Computed properties of Y2Zn2Te (P-6m2)

This crystal was modelled from Y2Ni2Te (P-6m2; itself a constructed crystal) by replacing Ni by Zn.

Structure relaxed by r2SCAN in a DFT program. Relaxed separately: the hybrid HSE06.

Computing times, on virtual CPUs of a shared AMD EPYC server
Method | k-points | One run
r2SCAN | 11×11×5 | 39 s on 1 CPU
r2SCAN+rVV10 | 11×11×5 | 25 s on 1 CPU
HSE06 | 9×9×4 | 53 s on 4 CPUs
One run is the wall time to compute the 5-atom cell from scratch, at fixed geometry with those k-points, plus any analysis of its bands, orbitals and charges, which differs between methods.

The plasma energy is the unscreened one, from the bands' slopes on the Fermi surface, which was sampled on a fine grid of its own, and not on the k-mesh. It is not the plasmon's energy, which is shifted by transitions between bands. Among metals that have been measured, Drude fits to optical data mostly come within 10% of such values for simple and noble metals. They are up to about 40% lower for transition metals and their compounds, and lower still for strongly correlated ones. The mean over directions is a root mean square, and can be far from the value in any one direction: here the values in the basal plane and along c differ by a factor of up to 1.6. The resistivity is only the part that phonons cause in a perfect, ordered crystal, by the Boltzmann equation with harmonic phonons and no thermal expansion. In tests, half of 74 compounds measured 1.1 to 2 times r2SCAN's value, or 1.2 to 2.1 times PBEsol's, in part from their defects. A quarter measured more, carbides often several times as much, and a few about a third less than was computed. The mean over directions is the inverse of the mean conductivity, and is near a polycrystal's value. HSE06 tends to make a metal's bands too wide and its moments too large, so a GGA is often nearer to measurement.

The crystal is hexagonal (P-6m2). Its primitive cell in JSON:
{"lattice_angstrom": [[4.2624, 0.0, 0.0], [-2.1312, 3.6914, 0.0], [0.0, 0.0, 7.7503]], "species": ["Zn", "Zn", "Y", "Y", "Te"], "fractional": [[0.3333, 0.6667, 0.0], [0.6667, 0.3333, 0.0], [0.0, 0.0, 0.2402], [0.0, 0.0, 0.7598], [0.3333, 0.6667, 0.5]]}

At 0 K, r2SCAN finds no imaginary vibration in a supercell of 160 atoms.

Property | Method and value
Formation energy (eV/atom) | r2SCAN gives −0.914, HSE06 gives −0.880
Volume per atom (Å³) | r2SCAN gives 24.39, HSE06 gives 24.63
Resistivity from phonons at 300 K (mean over directions), in μΩ cm | r2SCAN gives 68.3
Drude plasma energy (mean over directions), in eV | r2SCAN gives 2.76

It has no band gap in r2SCAN. It has none in HSE06 either.